Relaxed structures: P4mm BaTiO3(110) on Fdd2 Sr3As4(010)

4 cells of BaTiO3(110) on 2 of Sr3As4(010), with [001] along [101]; the film is strained by +1.1% and −3.1% in the plane and +1.3% along its normal. The learned potential PET-MAD placed the film on the substrate, for up to three pairs of terminations. DFT then relaxed up to 6 Å on each side of the interface, with the rest of the substrate held and the rest of the film rigid, and the same atoms of each slab alone.

The interface (40 As, 28 Ba, 84 O, 30 Sr and 28 Ti atoms), relaxed in r2SCAN+rVV10:
210
Lattice="2.9918 7.4358 0 -8.9755 7.4358 0 0 0 56" pbc="T T F"
Sr -4.499 3.936 7.049
Sr 1.485 3.936 7.049
As -1.534 4.974 6.952
As -4.526 12.409 6.952
As -6.03 8.73 8.17
As -0.046 8.73 8.17
As -6.018 6.245 8.44
As -0.034 6.245 8.44
Sr -2.989 7.372 8.517
Sr -5.981 14.808 8.517
As -7.562 9.878 9.784
As -1.579 9.878 9.784
Sr -1.609 3.7 9.86
Sr -4.6 11.135 9.86
As -3.116 6.129 11.436
Sr -6.155 7.476 11.368
Sr -0.172 7.476 11.368
As -6.107 13.565 11.436
As -1.482 2.44 12.805
Sr -4.48 3.718 12.847
As -4.474 9.876 12.805
Sr -7.472 11.154 12.847
As -1.482 4.996 12.889
As -4.474 12.432 12.889
Sr -3.142 7.404 14.33
Sr 2.841 7.404 14.33
As -6.093 8.713 14.273
As -0.109 8.713 14.273
Sr -1.646 3.686 15.837
Sr -4.638 11.122 15.837
As -4.597 4.995 15.893
As 1.387 4.995 15.893
As 0.014 1.278 17.277
Sr -5.976 7.436 17.32
Sr 0.008 7.436 17.32
As -2.978 8.714 17.277
As -2.978 6.158 17.362
As -5.969 13.593 17.362
As -1.605 2.441 18.746
As -4.597 9.877 18.746
Sr 1.345 3.75 18.802
Sr -1.646 11.186 18.802
Sr -3.142 7.468 20.309
Sr 2.841 7.468 20.309
As -6.093 6.159 20.366
As -0.109 6.159 20.366
Sr -1.488 3.718 21.792
As -4.474 4.996 21.835
As 1.51 4.996 21.835
As -7.465 9.876 21.75
As -1.482 9.876 21.75
Sr -4.48 11.154 21.792
As -0.11 1.285 23.208
Sr -0.152 7.394 23.234
As -3.113 8.717 23.182
Sr -6.15 7.356 23.283
As -1.559 5.017 24.733
Sr 1.431 3.683 24.805
Sr -1.616 11.141 24.779
As -4.536 12.302 24.975
Sr -2.953 7.5 26.105
As 0.029 8.567 26.126
Sr -5.944 14.819 26.105
As -5.971 8.632 26.155
As -0.035 6.1 26.4
As -5.956 6.151 26.433
Sr -1.441 3.461 27.427
As -1.404 9.847 27.644
As -7.474 9.596 27.853
Sr -4.444 10.754 27.959
O -4.449 8.576 29.504
O -0.933 2.948 29.62
O -3.177 12.139 29.575
O 0.83 6.658 29.672
Ba -0.166 0.682 30.599
Ba 1.245 4.306 30.608
Ba -3.985 6.21 30.583
O -5.241 10.883 30.685
O -1.479 5.307 30.798
O -6.623 7.129 30.823
Ti -5.619 9.004 30.757
Ba -2.388 9.902 30.808
Ti -0.32 7.135 30.898
Ti -4.134 12.739 30.938
Ti -1.932 3.445 31.004
O 0.105 8.979 30.982
O -5.755 13.178 32.105
O -3.512 3.925 32.152
O -2.031 7.588 32.159
O -4.566 8.56 32.219
O -7.232 9.48 32.173
O -0.806 2.996 32.325
O 0.647 6.629 32.348
O -3.07 12.237 32.299
O -0.236 0.584 33.607
Ti 0.697 2.55 33.624
O -3.996 6.178 33.627
Ti 2.174 6.261 33.608
Ba -6.522 7.194 33.644
Ti -3.077 8.111 33.609
O -2.479 9.885 33.63
Ba -5.049 10.861 33.64
O 1.277 4.308 33.651
Ti -4.577 4.419 33.666
Ba -1.288 5.322 33.681
Ba 0.209 9.005 33.694
O -3.404 3.881 35.022
O -1.914 7.59 35.018
O -7.142 9.444 35.036
O -5.63 13.164 35.003
O -0.796 2.941 35.099
O 0.718 6.663 35.103
O -4.54 8.522 35.079
O -3.022 12.236 35.083
Ba -0.15 0.655 36.481
Ti -1.933 3.475 36.481
Ba 1.346 4.373 36.481
O -1.373 5.24 36.483
Ba -3.89 6.232 36.481
O -6.608 7.099 36.483
Ti -0.438 7.193 36.481
O 0.123 8.958 36.483
Ti -5.673 9.052 36.481
Ba -2.394 9.949 36.481
O -5.113 10.817 36.483
Ti -4.177 12.77 36.481
O -0.801 2.946 37.889
O -3.418 3.877 37.926
O 0.695 6.664 37.889
O -1.922 7.595 37.926
O -4.541 8.523 37.889
O -7.158 9.454 37.926
O -3.045 12.241 37.889
O -5.662 13.171 37.926
O -0.251 0.592 39.33
Ti 0.684 2.545 39.329
O 1.245 4.31 39.33
Ti -4.551 4.404 39.329
Ba -1.272 5.302 39.328
O -3.991 6.169 39.33
Ti 2.18 6.263 39.329
Ba -6.508 7.161 39.328
Ti -3.055 8.122 39.329
Ba 0.224 9.02 39.328
O -2.495 9.887 39.33
Ba -5.012 10.879 39.328
O -3.419 3.876 40.736
O -1.923 7.594 40.736
O -7.159 9.453 40.736
O -5.663 13.171 40.736
O -0.8 2.947 40.773
O 0.695 6.665 40.773
O -4.54 8.524 40.773
O -3.044 12.242 40.773
Ba -0.15 0.655 42.175
Ti -1.933 3.475 42.176
Ba 1.346 4.373 42.175
O -1.373 5.24 42.177
Ba -3.89 6.232 42.175
O -6.608 7.099 42.177
Ti -0.438 7.193 42.176
O 0.123 8.958 42.177
Ti -5.673 9.052 42.176
Ba -2.394 9.949 42.175
O -5.113 10.817 42.177
Ti -4.177 12.77 42.176
O -0.801 2.946 43.583
O -3.418 3.877 43.62
O 0.695 6.664 43.583
O -1.922 7.595 43.62
O -4.541 8.523 43.583
O -7.158 9.454 43.62
O -3.045 12.241 43.583
O -5.662 13.171 43.62
O -0.235 0.59 45.038
Ti 0.686 2.543 45.043
O 1.261 4.308 45.038
Ti -4.55 4.402 45.043
Ba -1.287 5.309 44.987
O -3.975 6.167 45.038
Ti 2.182 6.261 45.043
Ba -6.523 7.168 44.987
Ti -3.054 8.12 45.043
Ba 0.208 9.027 44.987
O -2.479 9.885 45.038
Ba -5.027 10.886 44.987
O -0.819 2.961 46.353
O 0.677 6.678 46.353
O -4.559 8.537 46.353
O -3.063 12.255 46.353
O -3.514 3.893 46.514
O -2.018 7.611 46.514
O -7.253 9.47 46.514
O -5.757 13.188 46.514
Ti -1.849 3.408 47.764
Ti -0.353 7.126 47.764
Ti -5.589 8.984 47.764
Ti -4.093 12.702 47.764
O -1.456 5.293 47.853
O -6.692 7.152 47.853
O 0.04 9.011 47.853
O -5.196 10.87 47.853
Ba -0.211 0.619 48.015
Ba 1.284 4.337 48.015
Ba -3.951 6.196 48.015
Ba -2.455 9.914 48.015
O -0.763 2.912 49.038
O 0.733 6.63 49.038
O -4.503 8.489 49.038
O -3.007 12.207 49.038

The strained slab of P4mm BaTiO3(110) alone (28 Ba, 84 O and 28 Ti atoms), relaxed in r2SCAN+rVV10:
140
Lattice="2.9918 7.4358 0 -8.9755 7.4358 0 0 0 33.6" pbc="T T F"
O -0.726 2.896 7.103
O 0.77 6.614 7.103
O -4.466 8.473 7.103
O -2.97 12.191 7.103
Ba -0.188 0.602 8.129
Ba 1.308 4.32 8.129
Ba -3.928 6.179 8.129
Ba -2.432 9.897 8.129
O -1.423 5.28 8.287
O -6.658 7.139 8.288
O 0.073 8.998 8.287
O -5.162 10.857 8.288
Ti -1.825 3.387 8.365
Ti -0.329 7.104 8.365
Ti -5.564 8.963 8.366
Ti -4.069 12.681 8.366
O -3.488 3.88 9.613
O -1.992 7.598 9.613
O -7.227 9.457 9.613
O -5.731 13.175 9.613
O -0.798 2.943 9.783
O 0.697 6.661 9.783
O -4.538 8.52 9.783
O -3.043 12.238 9.783
O -0.209 0.576 11.091
Ti 0.711 2.526 11.093
O 1.287 4.294 11.091
Ti -4.525 4.385 11.093
Ba -1.266 5.289 11.133
O -3.949 6.153 11.091
Ti 2.207 6.244 11.093
Ba -6.502 7.148 11.133
Ti -3.029 8.102 11.093
Ba 0.23 9.007 11.133
O -2.453 9.871 11.091
Ba -5.005 10.865 11.133
O -3.371 3.856 12.489
O -1.875 7.574 12.489
O -7.111 9.433 12.489
O -5.615 13.15 12.489
O -0.76 2.925 12.564
O 0.736 6.644 12.564
O -4.5 8.502 12.564
O -3.004 12.22 12.564
Ba -0.121 0.637 13.951
Ti -1.904 3.457 13.952
Ba 1.375 4.355 13.951
O -1.343 5.222 13.953
Ba -3.86 6.214 13.951
O -6.579 7.081 13.953
Ti -0.408 7.175 13.952
O 0.153 8.94 13.953
Ti -5.644 9.034 13.952
Ba -2.365 9.931 13.951
O -5.083 10.799 13.953
Ti -4.148 12.752 13.952
O -0.772 2.929 15.359
O -3.389 3.859 15.396
O 0.724 6.646 15.359
O -1.893 7.577 15.396
O -4.512 8.505 15.359
O -7.129 9.436 15.396
O -3.016 12.223 15.359
O -5.633 13.154 15.396
O -0.221 0.575 16.8
Ti 0.714 2.527 16.799
O 1.274 4.292 16.8
Ti -4.522 4.386 16.799
Ba -1.243 5.284 16.798
O -3.961 6.151 16.8
Ti 2.21 6.245 16.799
Ba -6.478 7.143 16.798
Ti -3.026 8.104 16.799
Ba 0.253 9.002 16.798
O -2.465 9.869 16.8
Ba -4.982 10.861 16.798
O -0.771 2.929 18.243
O -3.39 3.858 18.206
O 0.725 6.647 18.243
O -1.894 7.576 18.206
O -4.511 8.506 18.243
O -7.13 9.435 18.206
O -3.015 12.224 18.243
O -5.634 13.153 18.206
Ba -0.121 0.637 19.645
Ti -1.904 3.457 19.646
Ba 1.375 4.355 19.645
O -1.343 5.222 19.648
Ba -3.86 6.214 19.645
O -6.579 7.081 19.648
Ti -0.408 7.175 19.646
O 0.153 8.94 19.648
Ti -5.644 9.034 19.646
Ba -2.365 9.931 19.645
O -5.083 10.799 19.648
Ti -4.148 12.752 19.646
O -0.772 2.929 21.054
O -3.389 3.859 21.091
O 0.724 6.646 21.054
O -1.893 7.577 21.091
O -4.512 8.505 21.054
O -7.129 9.436 21.091
O -3.016 12.223 21.054
O -5.633 13.154 21.091
O -0.206 0.572 22.508
Ti 0.716 2.525 22.513
O 1.29 4.29 22.508
Ti -4.52 4.384 22.513
Ba -1.258 5.291 22.457
O -3.945 6.149 22.508
Ti 2.211 6.243 22.513
Ba -6.494 7.15 22.457
Ti -3.024 8.102 22.513
Ba 0.238 9.009 22.457
O -2.449 9.867 22.508
Ba -4.998 10.868 22.457
O -0.79 2.943 23.824
O 0.706 6.661 23.824
O -4.53 8.52 23.824
O -3.034 12.237 23.824
O -3.484 3.875 23.984
O -1.988 7.593 23.984
O -7.224 9.452 23.984
O -5.728 13.17 23.984
Ti -1.819 3.39 25.234
Ti -0.323 7.108 25.234
Ti -5.559 8.966 25.234
Ti -4.063 12.684 25.234
O -1.427 5.275 25.324
O -6.663 7.134 25.324
O 0.069 8.993 25.324
O -5.167 10.852 25.324
Ba -0.182 0.601 25.485
Ba 1.314 4.319 25.485
Ba -3.922 6.178 25.485
Ba -2.426 9.896 25.485
O -0.734 2.894 26.509
O 0.762 6.612 26.509
O -4.473 8.471 26.509
O -2.977 12.189 26.509
